Relaxed structures from a DFT study of an adlayer of CH3O on Al-terminated Al3Ta(110)

They can include metastable forms and reference structures, such as a clean host or a free molecule. Learned potentials proposed many of the starting structures, and made any amorphous part.

A slab (Al66C10H30O10Ta18), relaxed in rev-vdW-DF2 with the first 48 atoms held:
134
Lattice="10.8783 0 0 -2.7196 12.8247 0 0 0 25" pbc="T T F"
Al 1.36 2.138 6
Al 4.079 2.138 6
Al 6.799 2.138 6
Al 9.518 2.138 6
Al -1.36 6.412 6
Al 1.36 6.412 6
Al 4.079 6.412 6
Al 6.799 6.412 6
Al -1.36 10.687 6
Al 1.36 10.687 6
Al 4.079 10.687 6
Al 6.799 10.687 6
Al 0 0 7.36
Ta 2.72 0 7.36
Al 5.439 0 7.36
Ta 8.159 0 7.36
Ta 0 4.275 7.36
Al 2.72 4.275 7.36
Ta 5.439 4.275 7.36
Al 8.159 4.275 7.36
Al 0 8.55 7.36
Ta 2.72 8.55 7.36
Al 5.439 8.55 7.36
Ta 8.159 8.55 7.36
Al 1.36 2.138 8.72
Al 4.079 2.138 8.72
Al 6.799 2.138 8.72
Al 9.518 2.138 8.72
Al -1.36 6.412 8.72
Al 1.36 6.412 8.72
Al 4.079 6.412 8.72
Al 6.799 6.412 8.72
Al -1.36 10.687 8.72
Al 1.36 10.687 8.72
Al 4.079 10.687 8.72
Al 6.799 10.687 8.72
Ta 0 0 10.079
Al 2.72 0 10.079
Ta 5.439 0 10.079
Al 8.159 0 10.079
Al 0 4.275 10.079
Ta 2.72 4.275 10.079
Al 5.439 4.275 10.079
Ta 8.159 4.275 10.079
Ta 0 8.55 10.079
Al 2.72 8.55 10.079
Ta 5.439 8.55 10.079
Al 8.159 8.55 10.079
Al -1.363 10.699 11.425
Al 1.363 10.699 11.426
Al 4.076 10.699 11.426
Al 6.802 10.699 11.426
Al 1.363 2.138 11.474
Al 4.076 2.138 11.472
Al 6.802 2.138 11.473
Al 9.515 2.138 11.472
Al -1.356 6.415 11.457
Al 1.356 6.415 11.457
Al 4.083 6.414 11.457
Al 6.795 6.415 11.457
Ta 2.719 0.006 12.747
Ta 8.158 0.006 12.747
Ta -0.001 4.272 12.718
Ta 5.438 4.272 12.718
Ta 2.72 8.537 12.694
Ta 8.159 8.537 12.694
Al 0 0.005 12.892
Al 5.439 0.005 12.892
Al 2.719 4.293 12.896
Al 8.158 4.295 12.895
Al 0 8.574 12.951
Al 5.439 8.574 12.951
Al -1.345 10.713 14.098
Al 1.343 10.715 14.098
Al 4.094 10.714 14.099
Al 6.783 10.715 14.099
Al -1.351 6.412 14.222
Al 1.349 6.41 14.223
Al 4.088 6.412 14.222
Al 6.788 6.41 14.223
Al 1.345 2.197 14.268
Al 4.092 2.198 14.268
Al 6.784 2.2 14.268
Al 9.531 2.201 14.268
O 2.717 10.779 15.434
O 8.159 10.778 15.434
O -0.002 1.821 15.536
O 5.439 1.821 15.536
O 2.718 2.463 15.535
O 8.157 2.47 15.533
O 2.719 6.268 15.498
O 8.158 6.271 15.499
O -0.001 6.689 15.514
O 5.438 6.69 15.514
H 0 8.695 16.109
H 5.435 8.696 16.108
H 0.883 0.113 16.344
H 4.553 0.114 16.344
H 6.331 0.116 16.341
H 9.983 0.116 16.34
C -0.005 0.745 16.489
C 5.442 0.745 16.49
C 0.002 7.679 16.546
C 5.436 7.68 16.545
H 2.719 8.976 16.489
H 8.159 8.974 16.488
H 1.822 4.82 16.689
H 3.62 4.824 16.691
H 7.259 4.836 16.703
H 9.057 4.834 16.7
C 2.72 5.455 16.676
C 8.158 5.467 16.683
C 2.716 10.064 16.671
C 8.16 10.062 16.67
C 2.718 2.263 16.945
C 8.157 2.275 16.944
H 2.719 1.188 17.19
H 8.158 1.2 17.193
H -0.894 7.557 17.173
H 0.901 7.558 17.168
H 4.539 7.557 17.17
H 6.333 7.56 17.17
H 1.817 10.335 17.25
H -1.82 10.334 17.25
H 3.612 10.339 17.254
H 7.264 10.335 17.253
H 1.822 2.724 17.384
H 3.614 2.726 17.384
H 7.261 2.738 17.382
H 9.053 2.739 17.382
H -0.007 1.161 17.509
H 5.443 1.162 17.509
H 2.717 6.104 17.569
H 8.16 6.122 17.571

A slab (Al66C10H30O10Ta18), relaxed in rev-vdW-DF2 with the first 48 atoms held:
134
Lattice="10.8783 0 0 -2.7196 12.8247 0 0 0 25" pbc="T T F"
Al 1.36 2.138 6
Al 4.079 2.138 6
Al 6.799 2.138 6
Al 9.518 2.138 6
Al -1.36 6.412 6
Al 1.36 6.412 6
Al 4.079 6.412 6
Al 6.799 6.412 6
Al -1.36 10.687 6
Al 1.36 10.687 6
Al 4.079 10.687 6
Al 6.799 10.687 6
Al 0 0 7.36
Ta 2.72 0 7.36
Al 5.439 0 7.36
Ta 8.159 0 7.36
Ta 0 4.275 7.36
Al 2.72 4.275 7.36
Ta 5.439 4.275 7.36
Al 8.159 4.275 7.36
Al 0 8.55 7.36
Ta 2.72 8.55 7.36
Al 5.439 8.55 7.36
Ta 8.159 8.55 7.36
Al 1.36 2.138 8.72
Al 4.079 2.138 8.72
Al 6.799 2.138 8.72
Al 9.518 2.138 8.72
Al -1.36 6.412 8.72
Al 1.36 6.412 8.72
Al 4.079 6.412 8.72
Al 6.799 6.412 8.72
Al -1.36 10.687 8.72
Al 1.36 10.687 8.72
Al 4.079 10.687 8.72
Al 6.799 10.687 8.72
Ta 0 0 10.079
Al 2.72 0 10.079
Ta 5.439 0 10.079
Al 8.159 0 10.079
Al 0 4.275 10.079
Ta 2.72 4.275 10.079
Al 5.439 4.275 10.079
Ta 8.159 4.275 10.079
Ta 0 8.55 10.079
Al 2.72 8.55 10.079
Ta 5.439 8.55 10.079
Al 8.159 8.55 10.079
Al 1.367 10.697 11.397
Al 4.072 10.698 11.413
Al 6.794 10.693 11.396
Al 1.364 2.126 11.476
Al 4.081 2.136 11.473
Al 6.803 2.14 11.472
Al 9.523 2.128 11.477
Al 1.349 6.42 11.459
Al 4.083 6.414 11.455
Al 6.799 6.419 11.466
Al 9.515 6.421 11.472
Al -1.357 10.692 11.459
Ta -0.001 4.271 12.715
Ta 5.441 4.278 12.722
Ta 2.718 8.539 12.697
Ta 8.149 8.576 12.734
Ta 0.015 12.802 12.732
Ta 5.439 12.822 12.748
Al 5.447 0.018 12.886
Al 2.72 4.278 12.894
Al 8.159 4.298 12.9
Al 5.418 8.572 12.915
Al -2.703 12.778 12.931
Al 0.004 8.614 12.957
Al 6.786 10.67 14.004
Al 1.365 10.743 14.054
Al 4.1 10.708 14.085
Al -1.349 6.43 14.242
Al 1.361 6.382 14.222
Al 4.104 6.412 14.222
Al 6.798 6.431 14.232
Al 1.327 2.172 14.252
Al 4.094 2.193 14.262
Al 6.784 2.203 14.273
Al 9.524 2.216 14.262
Al -1.351 10.705 14.291
O 2.717 10.756 15.402
O -0.022 1.758 15.505
O 5.434 1.82 15.534
O 2.699 2.39 15.512
O 8.156 2.465 15.536
O 2.74 6.241 15.49
O 8.161 6.252 15.503
O 0.021 6.646 15.504
O 5.45 6.749 15.502
H 5.39 8.768 16.054
O -1.164 10.703 16.069
H 9.941 0.009 16.187
H 0.036 8.623 16.206
H 0.844 0.007 16.269
H 4.538 0.108 16.327
H 6.319 0.106 16.331
C -0.051 0.63 16.403
C 5.429 0.735 16.48
C 5.468 7.765 16.511
H 3.643 4.726 16.593
C 2.776 5.4 16.65
C 0.052 7.59 16.587
H 2.699 9.022 16.566
H 8.321 9.241 16.632
H 1.851 4.808 16.706
H 7.253 4.808 16.689
H 9.05 4.838 16.738
C 8.141 5.456 16.692
C 2.664 10.118 16.682
C 2.663 2.182 16.925
C 8.169 2.25 16.945
C -2.034 10.138 17.02
H 6.414 7.708 17.07
H 2.653 1.106 17.16
H 8.167 1.173 17.179
H -0.827 7.43 17.226
H 0.965 7.428 17.179
H 4.623 7.61 17.199
H 1.726 10.4 17.188
H 1.756 2.645 17.34
H 3.522 10.448 17.29
H 8.065 10.861 17.339
H -0.105 0.995 17.441
H 3.547 2.643 17.388
H 7.279 2.712 17.398
H 9.072 2.704 17.379
H 5.427 1.145 17.502
H 2.862 6.028 17.553
H 8.105 6.118 17.573
H -1.469 9.845 17.925

A slab (Al66C10H30O10Ta18), relaxed in rev-vdW-DF2 with the first 48 atoms held:
134
Lattice="10.8783 0 0 -2.7196 12.8247 0 0 0 25" pbc="T T F"
Al 1.36 2.138 6
Al 4.079 2.138 6
Al 6.799 2.138 6
Al 9.518 2.138 6
Al -1.36 6.412 6
Al 1.36 6.412 6
Al 4.079 6.412 6
Al 6.799 6.412 6
Al -1.36 10.687 6
Al 1.36 10.687 6
Al 4.079 10.687 6
Al 6.799 10.687 6
Al 0 0 7.36
Ta 2.72 0 7.36
Al 5.439 0 7.36
Ta 8.159 0 7.36
Ta 0 4.275 7.36
Al 2.72 4.275 7.36
Ta 5.439 4.275 7.36
Al 8.159 4.275 7.36
Al 0 8.55 7.36
Ta 2.72 8.55 7.36
Al 5.439 8.55 7.36
Ta 8.159 8.55 7.36
Al 1.36 2.138 8.72
Al 4.079 2.138 8.72
Al 6.799 2.138 8.72
Al 9.518 2.138 8.72
Al -1.36 6.412 8.72
Al 1.36 6.412 8.72
Al 4.079 6.412 8.72
Al 6.799 6.412 8.72
Al -1.36 10.687 8.72
Al 1.36 10.687 8.72
Al 4.079 10.687 8.72
Al 6.799 10.687 8.72
Ta 0 0 10.079
Al 2.72 0 10.079
Ta 5.439 0 10.079
Al 8.159 0 10.079
Al 0 4.275 10.079
Ta 2.72 4.275 10.079
Al 5.439 4.275 10.079
Ta 8.159 4.275 10.079
Ta 0 8.55 10.079
Al 2.72 8.55 10.079
Ta 5.439 8.55 10.079
Al 8.159 8.55 10.079
Al 1.367 2.148 11.425
Al 9.51 2.15 11.424
Al 1.352 10.675 11.428
Al 4.087 10.674 11.427
Al 4.085 2.136 11.454
Al 6.795 2.138 11.455
Al -1.357 6.419 11.461
Al 1.36 6.412 11.463
Al 4.077 6.406 11.461
Al 6.798 6.413 11.453
Al -1.364 10.689 11.454
Al 6.803 10.688 11.453
Ta 2.72 0.002 12.693
Ta 8.158 0 12.691
Ta 5.439 4.244 12.715
Ta 0 4.264 12.732
Ta 2.718 8.556 12.74
Ta 8.159 8.583 12.714
Al 0 0.01 12.94
Al 2.731 4.268 12.92
Al 8.147 4.276 12.925
Al -0.013 8.551 12.93
Al 5.451 8.554 12.925
Al 2.719 12.816 12.946
Al 1.336 2.124 14.103
Al 9.54 2.117 14.098
Al 1.382 10.699 14.107
Al 4.055 10.703 14.106
Al 4.062 2.112 14.245
Al 6.813 2.11 14.239
Al -1.338 6.411 14.223
Al 4.058 6.415 14.223
Al 6.8 6.413 14.195
Al -1.347 10.719 14.238
Al 6.781 10.725 14.235
Al 1.357 6.403 14.251
O 5.44 1.811 15.522
O 2.617 2.228 15.494
O 8.258 2.226 15.487
O 8.158 6.381 15.532
O 5.443 6.469 15.527
O 0.093 10.613 15.492
O 5.343 10.607 15.492
O 8.155 11.027 15.516
O 2.722 6.199 15.571
O -0.003 6.553 15.59
H 8.063 8.423 16.015
H 0.088 4.536 16.149
H 5.234 4.451 16.075
H 4.542 0.142 16.407
H 6.339 0.137 16.395
H 8.289 4.12 16.384
H 5.448 8.739 16.435
H -1.822 12.698 16.392
H 7.259 12.708 16.379
C 5.443 0.769 16.516
H 2.598 4.091 16.459
C 5.462 5.429 16.531
C 8.13 7.44 16.514
H 0.015 8.761 16.471
C 8.154 12.075 16.505
C -0.032 5.534 16.608
H 1.895 7.798 16.645
C 2.583 3.016 16.697
C 8.29 3.055 16.661
C 2.745 7.106 16.69
H 3.672 7.691 16.688
C 0.104 9.835 16.699
C 5.331 9.806 16.683
H 6.462 5.379 16.982
H -0.996 5.564 17.134
H 9.049 7.41 17.115
H 9.2 2.827 17.239
H 7.259 7.305 17.171
H 1.046 10.023 17.24
H 4.377 9.96 17.212
H 1.666 2.774 17.258
H 3.458 2.763 17.316
H 7.406 2.836 17.278
H 0.775 5.708 17.33
H 4.723 5.66 17.309
H -0.741 10.143 17.333
H 6.16 10.12 17.336
H 5.451 1.225 17.52
H 8.144 11.624 17.511
H 2.691 6.525 17.626

A slab (Al66C10H30O10Ta18), relaxed in rev-vdW-DF2 with the first 48 atoms held:
134
Lattice="10.8783 0 0 -2.7196 12.8247 0 0 0 25" pbc="T T F"
Al 1.36 2.138 6
Al 4.079 2.138 6
Al 6.799 2.138 6
Al 9.518 2.138 6
Al -1.36 6.412 6
Al 1.36 6.412 6
Al 4.079 6.412 6
Al 6.799 6.412 6
Al -1.36 10.687 6
Al 1.36 10.687 6
Al 4.079 10.687 6
Al 6.799 10.687 6
Al 0 0 7.36
Ta 2.72 0 7.36
Al 5.439 0 7.36
Ta 8.159 0 7.36
Ta 0 4.275 7.36
Al 2.72 4.275 7.36
Ta 5.439 4.275 7.36
Al 8.159 4.275 7.36
Al 0 8.55 7.36
Ta 2.72 8.55 7.36
Al 5.439 8.55 7.36
Ta 8.159 8.55 7.36
Al 1.36 2.138 8.72
Al 4.079 2.138 8.72
Al 6.799 2.138 8.72
Al 9.518 2.138 8.72
Al -1.36 6.412 8.72
Al 1.36 6.412 8.72
Al 4.079 6.412 8.72
Al 6.799 6.412 8.72
Al -1.36 10.687 8.72
Al 1.36 10.687 8.72
Al 4.079 10.687 8.72
Al 6.799 10.687 8.72
Ta 0 0 10.079
Al 2.72 0 10.079
Ta 5.439 0 10.079
Al 8.159 0 10.079
Al 0 4.275 10.079
Ta 2.72 4.275 10.079
Al 5.439 4.275 10.079
Ta 8.159 4.275 10.079
Ta 0 8.55 10.079
Al 2.72 8.55 10.079
Ta 5.439 8.55 10.079
Al 8.159 8.55 10.079
Al 1.351 2.134 11.422
Al 4.087 2.135 11.421
Al 4.071 10.69 11.421
Al 6.808 10.691 11.422
Al 6.804 2.135 11.456
Al 9.512 2.135 11.454
Al -1.36 6.412 11.469
Al 1.361 6.409 11.467
Al 4.079 6.412 11.466
Al 6.797 6.415 11.467
Al -1.354 10.69 11.454
Al 1.354 10.69 11.456
Ta 2.72 0.021 12.707
Ta -0.004 4.279 12.714
Ta 5.441 4.277 12.713
Ta 2.718 8.547 12.713
Ta 8.163 8.546 12.715
Ta 5.438 12.804 12.707
Al 0 0 12.882
Al 5.439 0 12.884
Al 8.158 4.231 12.944
Al 0 8.594 12.944
Al 2.719 4.258 12.97
Al 5.439 8.567 12.97
Al 1.387 2.106 14.091
Al 4.05 2.106 14.091
Al 4.108 10.718 14.091
Al 6.771 10.718 14.091
Al 6.758 2.108 14.237
Al 9.554 2.108 14.235
Al -1.36 6.412 14.248
Al 1.363 6.428 14.24
Al 4.079 6.413 14.23
Al 6.796 6.397 14.24
Al -1.397 10.716 14.236
Al 1.398 10.717 14.236
O 0.12 1.881 15.502
O 5.314 1.873 15.504
O 8.156 2.093 15.549
O 2.723 6.178 15.526
O 8.156 6.176 15.525
O 0.003 6.649 15.525
O 5.436 6.648 15.526
O 0.001 10.732 15.549
O 2.843 10.949 15.504
O 8.036 10.947 15.502
H 2.729 4.179 16.131
H 5.429 8.646 16.133
H 8.137 4.203 16.246
H 0.021 8.621 16.248
H 7.265 0.403 16.426
H 9.053 0.408 16.428
H 0.111 3.77 16.416
H 5.341 3.751 16.438
H 2.83 9.066 16.429
H 8.056 9.064 16.427
H -0.894 12.419 16.426
H 0.894 12.419 16.426
C 8.158 1.038 16.542
C 0 11.787 16.542
C 2.728 5.195 16.565
C 8.15 5.239 16.616
C 0.007 7.584 16.617
C 5.435 7.63 16.566
C 0.195 2.7 16.679
C 5.234 2.681 16.688
C 2.92 10.136 16.685
C 7.959 10.134 16.683
H 1.161 2.525 17.181
H 4.258 2.518 17.173
H 1.83 5.316 17.19
H 3.63 5.321 17.184
H 7.255 5.414 17.234
H 9.052 5.393 17.228
H -0.897 7.431 17.227
H 0.901 7.409 17.236
H 4.537 7.502 17.189
H 6.337 7.51 17.185
H 3.89 10.31 17.181
H 6.987 10.303 17.176
H 6.03 2.388 17.388
H 10.261 2.431 17.369
H -2.115 10.416 17.378
H 2.113 10.415 17.378
H 8.155 1.499 17.544
H 0 11.327 17.544

A slab (Al66C12H36O12Ta18), relaxed in rev-vdW-DF2 with the first 48 atoms held:
144
Lattice="10.8783 0 0 -2.7196 12.8247 0 0 0 25" pbc="T T F"
Al 1.36 2.138 6
Al 4.079 2.138 6
Al 6.799 2.138 6
Al 9.518 2.138 6
Al -1.36 6.412 6
Al 1.36 6.412 6
Al 4.079 6.412 6
Al 6.799 6.412 6
Al -1.36 10.687 6
Al 1.36 10.687 6
Al 4.079 10.687 6
Al 6.799 10.687 6
Al 0 0 7.36
Ta 2.72 0 7.36
Al 5.439 0 7.36
Ta 8.159 0 7.36
Ta 0 4.275 7.36
Al 2.72 4.275 7.36
Ta 5.439 4.275 7.36
Al 8.159 4.275 7.36
Al 0 8.55 7.36
Ta 2.72 8.55 7.36
Al 5.439 8.55 7.36
Ta 8.159 8.55 7.36
Al 1.36 2.138 8.72
Al 4.079 2.138 8.72
Al 6.799 2.138 8.72
Al 9.518 2.138 8.72
Al -1.36 6.412 8.72
Al 1.36 6.412 8.72
Al 4.079 6.412 8.72
Al 6.799 6.412 8.72
Al -1.36 10.687 8.72
Al 1.36 10.687 8.72
Al 4.079 10.687 8.72
Al 6.799 10.687 8.72
Ta 0 0 10.079
Al 2.72 0 10.079
Ta 5.439 0 10.079
Al 8.159 0 10.079
Al 0 4.275 10.079
Ta 2.72 4.275 10.079
Al 5.439 4.275 10.079
Ta 8.159 4.275 10.079
Ta 0 8.55 10.079
Al 2.72 8.55 10.079
Ta 5.439 8.55 10.079
Al 8.159 8.55 10.079
Al -1.361 10.69 11.45
Al 4.079 10.691 11.45
Al 1.357 2.142 11.468
Al 4.082 2.142 11.467
Al 6.796 2.142 11.468
Al 9.521 2.142 11.467
Al -1.36 6.417 11.451
Al 1.359 6.417 11.451
Al 4.079 6.418 11.451
Al 6.799 6.417 11.45
Al 1.36 10.691 11.45
Al 6.8 10.69 11.451
Ta 2.718 0.011 12.713
Ta 8.158 0.012 12.713
Ta -0.001 4.297 12.717
Ta 5.438 4.297 12.717
Ta 2.719 8.536 12.681
Ta 8.158 8.533 12.681
Al -0.001 0.015 12.921
Al 5.438 0.013 12.922
Al 2.719 4.308 12.904
Al 8.158 4.308 12.904
Al -0.001 8.585 12.899
Al 5.439 8.585 12.9
Al 1.346 2.216 14.238
Al 4.092 2.218 14.238
Al 6.785 2.216 14.238
Al 9.53 2.217 14.239
Al -1.363 6.464 14.224
Al 1.361 6.467 14.224
Al 4.076 6.467 14.223
Al 6.799 6.465 14.224
Al -1.34 10.727 14.194
Al 1.341 10.724 14.196
Al 4.096 10.723 14.197
Al 6.777 10.729 14.195
O -0.001 1.894 15.523
O 5.438 1.895 15.524
O 2.718 2.324 15.529
O 8.157 2.327 15.53
O 2.718 6.241 15.509
O 8.157 6.239 15.51
O -0.002 6.683 15.513
O 5.438 6.681 15.513
O -0.001 10.413 15.516
O 5.438 10.411 15.516
O 2.718 10.671 15.505
O 8.158 10.666 15.498
H 0.887 0.15 16.223
H 4.548 0.153 16.225
H 6.322 0.15 16.225
H 9.992 0.15 16.225
H -1.835 8.914 16.212
H 1.834 8.918 16.218
H 3.605 8.921 16.221
H 7.273 8.912 16.208
C 0 0.77 16.412
C 5.436 0.771 16.413
C 2.718 9.541 16.401
C 8.157 9.535 16.392
H 1.826 4.622 16.454
H 3.615 4.626 16.456
H 7.261 4.624 16.457
H 9.05 4.625 16.461
C 2.719 5.257 16.547
C 8.155 5.258 16.55
C 2.719 2.192 16.946
C 8.157 2.189 16.946
C -0.003 6.901 16.92
C 5.437 6.903 16.919
C -0.004 10.829 16.882
C 5.439 10.829 16.882
H -0.9 11.426 17.103
H 0.887 11.434 17.104
H 4.546 11.43 17.103
H 6.334 11.429 17.102
H 2.719 1.129 17.238
H 8.157 1.125 17.234
H -0.899 7.463 17.22
H 0.891 7.467 17.22
H 4.542 7.468 17.217
H 6.332 7.469 17.218
H 1.823 2.671 17.368
H 3.615 2.671 17.368
H 7.261 2.667 17.37
H 9.053 2.667 17.37
H 2.716 9.905 17.442
H 8.155 9.897 17.433
H 0.002 1.119 17.458
H 5.437 1.121 17.458
H 2.717 5.755 17.531
H 8.153 5.759 17.533
H -0.001 5.936 17.456
H 5.438 5.94 17.458
H -0.001 9.947 17.544
H 5.439 9.947 17.545

A slab (Al66C12H36O12Ta18), relaxed in rev-vdW-DF2 with the first 48 atoms held:
144
Lattice="10.8783 0 0 -2.7196 12.8247 0 0 0 25" pbc="T T F"
Al 1.36 2.138 6
Al 4.079 2.138 6
Al 6.799 2.138 6
Al 9.518 2.138 6
Al -1.36 6.412 6
Al 1.36 6.412 6
Al 4.079 6.412 6
Al 6.799 6.412 6
Al -1.36 10.687 6
Al 1.36 10.687 6
Al 4.079 10.687 6
Al 6.799 10.687 6
Al 0 0 7.36
Ta 2.72 0 7.36
Al 5.439 0 7.36
Ta 8.159 0 7.36
Ta 0 4.275 7.36
Al 2.72 4.275 7.36
Ta 5.439 4.275 7.36
Al 8.159 4.275 7.36
Al 0 8.55 7.36
Ta 2.72 8.55 7.36
Al 5.439 8.55 7.36
Ta 8.159 8.55 7.36
Al 1.36 2.138 8.72
Al 4.079 2.138 8.72
Al 6.799 2.138 8.72
Al 9.518 2.138 8.72
Al -1.36 6.412 8.72
Al 1.36 6.412 8.72
Al 4.079 6.412 8.72
Al 6.799 6.412 8.72
Al -1.36 10.687 8.72
Al 1.36 10.687 8.72
Al 4.079 10.687 8.72
Al 6.799 10.687 8.72
Ta 0 0 10.079
Al 2.72 0 10.079
Ta 5.439 0 10.079
Al 8.159 0 10.079
Al 0 4.275 10.079
Ta 2.72 4.275 10.079
Al 5.439 4.275 10.079
Ta 8.159 4.275 10.079
Ta 0 8.55 10.079
Al 2.72 8.55 10.079
Ta 5.439 8.55 10.079
Al 8.159 8.55 10.079
Al -1.359 6.414 11.449
Al 1.36 6.414 11.449
Al 4.08 6.414 11.45
Al 6.799 6.414 11.449
Al -1.36 10.695 11.45
Al 4.079 10.695 11.45
Al 1.355 2.134 11.468
Al 4.084 2.133 11.467
Al 6.794 2.134 11.468
Al 9.523 2.133 11.467
Al 1.36 10.695 11.45
Al 6.799 10.696 11.45
Ta 2.72 0.011 12.715
Ta 8.159 0.011 12.715
Ta 0.001 4.285 12.705
Ta 5.44 4.285 12.705
Ta 2.72 8.546 12.678
Ta 8.159 8.546 12.678
Al 0.001 -0.001 12.944
Al 5.44 -0.001 12.944
Al 2.72 4.278 12.902
Al 8.159 4.278 12.902
Al 0 8.579 12.897
Al 5.439 8.579 12.897
Al 1.355 2.208 14.248
Al 4.09 2.21 14.249
Al 6.794 2.208 14.248
Al 9.529 2.21 14.249
Al -1.352 6.433 14.192
Al 1.352 6.432 14.193
Al 4.087 6.433 14.192
Al 6.791 6.432 14.193
Al -1.361 10.672 14.205
Al 1.365 10.669 14.205
Al 4.078 10.672 14.205
Al 6.804 10.669 14.205
O 0.004 1.96 15.53
O 5.443 1.96 15.53
O 2.72 6.274 15.465
O 8.159 6.273 15.465
O 0 6.592 15.487
O 5.439 6.592 15.487
O 0.002 10.482 15.542
O 5.441 10.482 15.542
O 2.723 2.265 15.558
O 8.162 2.265 15.558
O 2.721 10.709 15.556
O 8.16 10.709 15.556
H 2.734 8.647 15.954
H 8.173 8.647 15.954
H 0.014 12.469 16.134
H 5.453 12.469 16.134
H 4.592 0.249 16.352
H 10.032 0.249 16.353
H 0.913 0.308 16.405
H 6.352 0.309 16.405
H -0.006 8.471 16.404
H 5.433 8.471 16.404
C 0.008 0.91 16.511
C 5.447 0.91 16.511
H 1.826 4.722 16.505
H 3.625 4.736 16.514
H 7.265 4.721 16.504
H 9.064 4.735 16.513
C 2.723 9.611 16.49
C 8.162 9.611 16.49
C 2.72 5.358 16.56
C 8.159 5.357 16.559
C 0.004 11.462 16.585
C 5.443 11.462 16.585
C -0.001 7.406 16.67
C 5.439 7.405 16.67
C 2.726 2.321 16.983
C 8.165 2.32 16.983
H -1.829 9.67 17.134
H 1.823 9.655 17.119
H 3.611 9.67 17.134
H 7.262 9.655 17.119
H 0.895 11.344 17.218
H 6.334 11.344 17.218
H -0.896 11.357 17.208
H 4.543 11.357 17.208
H 1.823 2.833 17.345
H 7.263 2.833 17.345
H 3.616 2.858 17.34
H 9.055 2.857 17.34
H -0.892 7.172 17.27
H 0.897 7.18 17.265
H 4.548 7.172 17.27
H 6.337 7.181 17.264
H 2.741 1.305 17.41
H 8.181 1.305 17.41
H -0.034 1.346 17.522
H 5.404 1.347 17.522
H 2.711 5.915 17.512
H 8.151 5.914 17.512

A slab (Al66C12H36O12Ta18), relaxed in rev-vdW-DF2 with the first 48 atoms held:
144
Lattice="10.8783 0 0 -2.7196 12.8247 0 0 0 25" pbc="T T F"
Al 1.36 2.138 6
Al 4.079 2.138 6
Al 6.799 2.138 6
Al 9.518 2.138 6
Al -1.36 6.412 6
Al 1.36 6.412 6
Al 4.079 6.412 6
Al 6.799 6.412 6
Al -1.36 10.687 6
Al 1.36 10.687 6
Al 4.079 10.687 6
Al 6.799 10.687 6
Al 0 0 7.36
Ta 2.72 0 7.36
Al 5.439 0 7.36
Ta 8.159 0 7.36
Ta 0 4.275 7.36
Al 2.72 4.275 7.36
Ta 5.439 4.275 7.36
Al 8.159 4.275 7.36
Al 0 8.55 7.36
Ta 2.72 8.55 7.36
Al 5.439 8.55 7.36
Ta 8.159 8.55 7.36
Al 1.36 2.138 8.72
Al 4.079 2.138 8.72
Al 6.799 2.138 8.72
Al 9.518 2.138 8.72
Al -1.36 6.412 8.72
Al 1.36 6.412 8.72
Al 4.079 6.412 8.72
Al 6.799 6.412 8.72
Al -1.36 10.687 8.72
Al 1.36 10.687 8.72
Al 4.079 10.687 8.72
Al 6.799 10.687 8.72
Ta 0 0 10.079
Al 2.72 0 10.079
Ta 5.439 0 10.079
Al 8.159 0 10.079
Al 0 4.275 10.079
Ta 2.72 4.275 10.079
Al 5.439 4.275 10.079
Ta 8.159 4.275 10.079
Ta 0 8.55 10.079
Al 2.72 8.55 10.079
Ta 5.439 8.55 10.079
Al 8.159 8.55 10.079
Al 6.801 6.414 11.45
Al -1.361 10.693 11.45
Al 4.079 10.691 11.446
Al 6.798 10.692 11.447
Al 1.356 2.142 11.469
Al 4.082 2.14 11.467
Al 6.796 2.14 11.469
Al 9.521 2.141 11.469
Al -1.361 6.416 11.453
Al 1.359 6.416 11.451
Al 4.079 6.415 11.45
Al 1.361 10.692 11.451
Ta 2.719 0.013 12.712
Ta 8.158 0.01 12.713
Ta -0.002 4.295 12.719
Ta 5.439 4.291 12.715
Ta 2.722 8.537 12.679
Ta 8.156 8.54 12.678
Al -0.002 0.014 12.923
Al 5.44 0.013 12.923
Al 2.718 4.303 12.905
Al 8.158 4.291 12.914
Al -0.001 8.595 12.899
Al 5.438 8.571 12.893
Al 1.347 2.217 14.243
Al 4.09 2.218 14.24
Al 6.79 2.195 14.248
Al -1.363 6.475 14.214
Al 1.361 6.473 14.22
Al 4.081 6.452 14.218
Al 6.795 6.454 14.213
Al -1.343 10.734 14.201
Al 1.341 10.735 14.199
Al 4.094 10.696 14.183
Al 6.786 10.694 14.184
Al 9.527 2.196 14.252
O 0.005 1.903 15.53
O 5.433 1.9 15.525
O 2.72 2.315 15.536
O 2.718 6.255 15.503
O 8.158 6.259 15.496
O 5.439 6.598 15.518
O -0.003 6.695 15.503
O 0 10.427 15.518
O 5.439 10.386 15.52
O 2.719 10.681 15.502
O 8.159 10.687 15.506
O 8.157 2.249 15.557
H -1.831 8.92 16.184
H 1.825 8.92 16.19
H 6.262 0.137 16.259
H 10.053 0.142 16.27
H 0.943 0.207 16.276
H 4.494 0.203 16.266
H 3.591 8.955 16.297
H 7.282 8.965 16.305
C 0.034 0.798 16.445
C 5.404 0.793 16.437
H 1.86 4.604 16.417
H 9.013 4.59 16.376
C 2.688 9.561 16.412
C 8.191 9.566 16.413
H 5.439 12.262 16.423
H 3.649 4.688 16.494
H 7.224 4.677 16.457
C 2.721 5.276 16.544
C 8.154 5.261 16.517
H 5.438 8.346 16.665
C 5.439 11.195 16.7
C 5.443 7.253 16.79
C -0.007 6.905 16.911
C 0.001 10.862 16.879
C 2.724 2.232 16.957
C 8.152 2.245 16.982
H -0.89 11.468 17.093
H 0.896 11.462 17.093
H -0.905 7.465 17.21
H 0.885 7.472 17.216
H 2.728 1.181 17.286
H 4.545 10.985 17.303
H 6.334 10.985 17.303
H 8.145 1.213 17.367
H 1.827 2.721 17.366
H 3.619 2.729 17.36
H 9.051 2.749 17.367
H 7.257 2.761 17.36
H -0.005 5.937 17.442
H 4.554 6.952 17.361
H 6.341 6.959 17.352
H 2.616 9.937 17.446
H 8.272 9.939 17.448
H 0.018 1.173 17.482
H 5.421 1.164 17.474
H 8.225 5.74 17.509
H 2.652 5.776 17.525
H -0.002 9.988 17.551
